Relaxed structures: P42/mnm CoF2(100) on I41/amd TiO2(101)

4 cells of CoF2(100) on 3 of TiO2(101), with [01-1] along [1-1-1]; the film is strained by +1.6% and −2.8% in the plane and +1.1% along its normal. The learned potential PET-MAD placed the film on the substrate, for up to three pairs of terminations. DFT then relaxed up to 6 Å on each side of the interface, with the rest of the substrate held and the rest of the film rigid, and the same atoms of each slab alone.

The interface (32 Co, 64 F, 72 O and 36 Ti atoms), relaxed in r2SCAN+rVV10:
204
Lattice="1.8927 5.1208 0 -9.4633 5.1208 0 0 0 53.76" pbc="T T F"
O -0.004 0.949 7.12
O -5.682 6.07 7.12
O -1.897 6.07 7.12
O -1.895 3.062 7.753
O -7.573 8.183 7.753
O -3.788 8.183 7.753
Ti -3.789 2.561 7.975
Ti -0.004 2.561 7.975
Ti -5.682 7.681 7.975
O -7.574 4.516 8.524
O -3.788 4.516 8.524
O -0.003 4.516 8.524
Ti -5.687 4.893 8.542
Ti -1.901 4.893 8.542
Ti -7.579 10.013 8.542
O -0.002 1.625 9.484
O -5.68 6.746 9.484
O -1.895 6.746 9.484
O -5.679 4.502 10.581
O -1.894 4.502 10.581
O -7.572 9.622 10.581
Ti 0.004 1.137 11.378
Ti -5.674 6.258 11.378
Ti -1.888 6.258 11.378
O -1.893 1.54 11.504
O -7.571 6.661 11.504
O -3.785 6.661 11.504
O -3.785 3.019 12.06
O 0 3.019 12.06
O -5.678 8.139 12.06
Ti -5.678 3.386 12.206
Ti -1.893 3.386 12.206
Ti -7.571 8.506 12.206
O 0 0.108 12.939
O -5.678 5.229 12.939
O -1.893 5.229 12.939
O -1.893 3.053 14.11
O -7.571 8.174 14.11
O -3.785 8.174 14.11
Ti -5.678 4.897 14.844
Ti -1.893 4.897 14.844
Ti -7.571 10.018 14.844
O -7.571 5.264 14.99
O -3.785 5.264 14.99
O 0 5.264 14.99
O 0 1.62 15.577
O -5.678 6.74 15.577
O -1.893 6.74 15.577
Ti -1.893 1.986 15.723
Ti -7.571 7.107 15.723
Ti -3.785 7.107 15.723
O -5.678 3.83 16.456
O -1.893 3.83 16.456
O -7.571 8.951 16.456
O -1.893 1.654 17.628
O -7.571 6.775 17.628
O -3.785 6.775 17.628
Ti -5.678 3.498 18.361
Ti -1.893 3.498 18.361
Ti -7.571 8.618 18.361
O -3.785 3.865 18.507
O 0 3.865 18.507
O -5.678 8.985 18.507
O 0 0.221 19.094
O -5.678 5.341 19.094
O -1.893 5.341 19.094
Ti -7.571 5.708 19.24
Ti -3.785 5.708 19.24
Ti 0 5.708 19.24
O -1.893 2.431 19.974
O -7.571 7.552 19.974
O -3.785 7.552 19.974
O -7.571 5.376 21.145
O -3.785 5.376 21.145
O 0 5.376 21.145
Ti -1.893 2.099 21.878
Ti -7.571 7.219 21.878
Ti -3.785 7.219 21.878
O -3.785 2.46 22.011
O -0.003 2.465 22.021
O -5.675 7.591 22.013
O -5.672 3.932 22.626
O -1.891 3.941 22.577
O -7.581 9.061 22.618
Ti -7.578 4.324 22.741
Ti -3.779 4.312 22.724
Ti -0.002 4.343 22.746
O -7.577 6.146 23.466
O -3.766 6.125 23.478
O 0.001 6.122 23.519
O -3.702 3.932 24.637
O -5.707 9.099 24.631
O -0.081 3.927 24.68
Ti -7.522 5.837 25.413
Ti -3.833 5.845 25.403
O -5.669 6.174 25.445
O -0.008 1.052 25.522
Ti 0.009 5.759 25.52
O -1.876 6.167 25.566
O -3.809 7.678 26.046
O -7.548 7.671 26.103
Ti -3.775 2.937 26.177
Ti 0.021 2.902 26.203
Ti -5.654 8.203 26.265
O -1.89 2.469 26.367
O -3.915 4.692 26.981
O -7.494 4.767 26.998
O 0.147 4.597 27.062
F -4.166 2.276 28.014
F -5.783 7.341 28.005
F 0.356 2.191 28.192
F -1.829 4.893 28.778
Co -3.89 5.012 28.835
Co 0.128 4.101 29
Co -7.277 6.609 28.995
Co -1.452 6.75 29.587
F -7.565 8.518 29.847
F -5.45 5.737 29.863
F 0.252 5.898 29.963
F -3.686 3.474 30.175
F -8.337 5.921 30.51
F -0.85 3.337 30.644
F -4.768 8.368 30.615
F -2.856 5.952 30.729
Co -6.356 9.188 31.4
Co -0.565 1.53 31.481
Co -4.595 6.657 31.536
Co -2.555 4.09 31.64
F -2.394 2.187 32.346
F 1.417 4.827 32.361
F -6.301 7.369 32.368
F -4.245 4.877 32.494
F 0.432 2.275 33
F -7.139 4.814 32.962
F -1.413 4.831 33.008
F -3.348 7.403 32.987
Co -5.421 4.088 33.878
Co 0.257 4.088 33.878
Co -7.314 6.648 33.878
Co -1.636 6.648 33.878
F -3.734 3.329 34.789
F -5.626 5.889 34.789
F 0.052 5.889 34.789
F -7.519 8.45 34.789
F -0.896 3.327 35.304
F -8.467 5.888 35.304
F -2.789 5.888 35.304
F -4.681 8.448 35.304
Co -0.689 1.527 36.218
Co -2.582 4.088 36.218
Co -4.475 6.648 36.218
Co -6.367 9.208 36.218
F -2.375 2.286 37.129
F -4.268 4.846 37.129
F 1.41 4.846 37.129
F -6.16 7.407 37.129
F 0.464 2.288 37.644
F -7.106 4.848 37.644
F -1.428 4.848 37.644
F -3.321 7.409 37.644
Co -5.421 4.088 38.558
Co 0.257 4.088 38.558
Co -7.314 6.648 38.558
Co -1.636 6.648 38.558
F -3.734 3.329 39.469
F -5.626 5.889 39.469
F 0.052 5.889 39.469
F -7.519 8.45 39.469
F -0.896 3.327 39.985
F -8.467 5.888 39.985
F -2.789 5.888 39.985
F -4.681 8.448 39.985
Co -0.689 1.527 40.898
Co -2.582 4.088 40.898
Co -4.475 6.648 40.898
Co -6.367 9.208 40.898
F -2.399 2.271 41.789
F -4.292 4.831 41.789
F 1.386 4.831 41.789
F -6.185 7.391 41.789
F 0.44 2.268 42.371
F -7.131 4.828 42.371
F -1.453 4.828 42.371
F -3.346 7.389 42.371
Co -5.418 4.091 43.26
Co 0.26 4.091 43.26
Co -7.31 6.652 43.26
Co -1.632 6.652 43.26
F -3.675 3.376 44.116
F -5.568 5.937 44.116
F 0.11 5.937 44.116
F -7.46 8.497 44.116
F -0.782 3.395 44.798
F -8.352 5.955 44.798
F -2.674 5.955 44.798
F -4.567 8.515 44.798
Co -0.742 1.524 45.654
Co -2.635 4.084 45.654
Co -4.527 6.644 45.654
Co -6.42 9.205 45.654
F -2.18 2.465 46.597
F -4.072 5.025 46.597
F 1.606 5.025 46.597
F -5.965 7.585 46.597

The strained slab of P42/mnm CoF2(100) alone (32 Co and 64 F atoms), relaxed in r2SCAN+rVV10:
96
Lattice="1.8927 5.1208 0 -9.4633 5.1208 0 0 0 32" pbc="T T F"
F 0.678 2.453 6.789
F -6.892 5.013 6.789
F -1.215 5.013 6.79
F -3.107 7.574 6.789
Co -5.446 4.091 7.736
Co 0.233 4.091 7.736
Co -7.338 6.651 7.735
Co -1.66 6.652 7.736
F -3.624 3.414 8.6
F -5.516 5.975 8.599
F 0.162 5.976 8.598
F -7.408 8.535 8.6
F -0.824 3.386 9.273
F -8.394 5.948 9.274
F -2.716 5.947 9.274
F -4.608 8.507 9.275
Co -0.665 1.542 10.134
Co -2.557 4.103 10.133
Co -4.45 6.663 10.133
Co -6.342 9.224 10.134
F -2.378 2.277 11.017
F -4.27 4.837 11.017
F 1.408 4.837 11.017
F -6.163 7.397 11.016
F 0.464 2.281 11.6
F -7.107 4.841 11.6
F -1.43 4.84 11.602
F -3.322 7.401 11.6
Co -5.403 4.097 12.489
Co 0.275 4.097 12.489
Co -7.295 6.657 12.489
Co -1.617 6.657 12.489
F -3.715 3.338 13.401
F -5.608 5.898 13.401
F 0.07 5.898 13.401
F -7.501 8.459 13.401
F -0.878 3.337 13.916
F -8.448 5.897 13.916
F -2.77 5.897 13.916
F -4.663 8.457 13.916
Co -0.671 1.536 14.83
Co -2.564 4.097 14.83
Co -4.456 6.657 14.83
Co -6.349 9.218 14.83
F -2.357 2.295 15.741
F -4.249 4.855 15.741
F 1.429 4.855 15.741
F -6.142 7.416 15.741
F 0.483 2.297 16.255
F -7.088 4.857 16.255
F -1.41 4.857 16.255
F -3.302 7.418 16.255
Co -5.403 4.097 17.17
Co 0.275 4.097 17.17
Co -7.295 6.657 17.17
Co -1.617 6.657 17.17
F -3.715 3.338 18.081
F -5.608 5.898 18.081
F 0.07 5.898 18.081
F -7.501 8.459 18.081
F -0.878 3.337 18.596
F -8.448 5.897 18.596
F -2.77 5.897 18.596
F -4.663 8.457 18.596
Co -0.671 1.536 19.51
Co -2.564 4.097 19.51
Co -4.456 6.657 19.51
Co -6.349 9.218 19.51
F -2.381 2.28 20.4
F -4.274 4.84 20.4
F 1.404 4.84 20.4
F -6.166 7.401 20.4
F 0.458 2.277 20.983
F -7.113 4.838 20.983
F -1.435 4.838 20.983
F -3.328 7.398 20.983
Co -5.399 4.1 21.872
Co 0.279 4.1 21.872
Co -7.292 6.661 21.872
Co -1.614 6.661 21.872
F -3.657 3.386 22.728
F -5.549 5.946 22.728
F 0.129 5.946 22.728
F -7.442 8.507 22.728
F -0.764 3.404 23.41
F -8.334 5.964 23.41
F -2.656 5.964 23.41
F -4.549 8.525 23.41
Co -0.723 1.533 24.266
Co -2.616 4.093 24.266
Co -4.509 6.654 24.266
Co -6.401 9.214 24.266
F -2.161 2.474 25.208
F -4.054 5.034 25.208
F 1.624 5.034 25.208
F -5.946 7.595 25.208
